Hexagonal Hf6CdBi2 from first principles

Hf6CdBi2 was built from Zr6ZnBi2 (P-62m; itself a constructed crystal) by replacing Zr by Hf, then replacing Zn by Cd.

How was it computed?
We optimised the atoms and lattice with plane-wave r2SCAN in our DFT code, keeping the symmetry. For comparison we relaxed it with the hybrid HSE06 (our DFT code), PBEsol (our DFT code) and the machine-learned potential SevenNet-l3i5.

Computing times, on virtual CPUs of a shared AMD EPYC server
Method | k-points | One run
r2SCAN (our DFT code) | 5×5×8 | 96 s on 1 CPU
r2SCAN (VASP) | 5×5×8 | not given
PBEsol (our DFT code) | 5×5×8 | 58 s on 1 CPU
TM (VASP) | 5×5×8 | not given
r2SCAN+rVV10 (our DFT code) | 5×5×8 | 56 s on 1 CPU
HSEsol (our DFT code) | 5×5×8 | 1.7 min on 8 CPUs
HSE06 (our DFT code) | 5×5×8 | 98 s on 8 CPUs
SevenNet-l3i5 | n/a | under 1 s on 1 CPU
One run is the wall time to compute the 9-atom cell from scratch, at fixed geometry with those k-points, plus any analysis of its bands, orbitals and charges, which differs between methods.

HSE06 tends to make a metal's bands too wide and its moments too large, so a GGA is often nearer to measurement. The density of states is a broadened average over interpolated bands, and can be 20% or more from the value at the Fermi level itself.

Where are the atoms?
The crystal is hexagonal, P-62m (No. 189), with a = 7.751 Å, c = 3.917 Å. Its sites are Cd 1a (0, 0, 0); Hf 3f (0, 0.3996, 0), 3g (0, 0.7510, 1/2); Bi 2d (1/3, 2/3, 1/2).

What does the calculation predict?
Property | r2SCAN | HSE06 | PBEsol | SevenNet-l3i5
Formation energy (eV/atom) | −0.084 | −0.106 | −0.086 | −0.048
Volume per atom (Å³) | 22.65 | 22.72 | 22.12 | 22.66
Bulk modulus (GPa) | n/a | n/a | 115 | 112
Density of states at E_F (states/eV per atom) | 0.51 | 0.40 | 0.53 | n/a
Shear modulus (GPa) | n/a | n/a | 47 | 25
Debye temperature from elasticity (K) | n/a | n/a | 223 | 166
Highest phonon at Γ (cm⁻¹) | n/a | n/a | 214 | 180

It has no band gap in r2SCAN, and the states at the Fermi level are mainly Hf d. It has none in HSEsol or HSE06 either.

What is known of its stability?
At 0 K, PBEsol finds no imaginary vibration at the zone centre.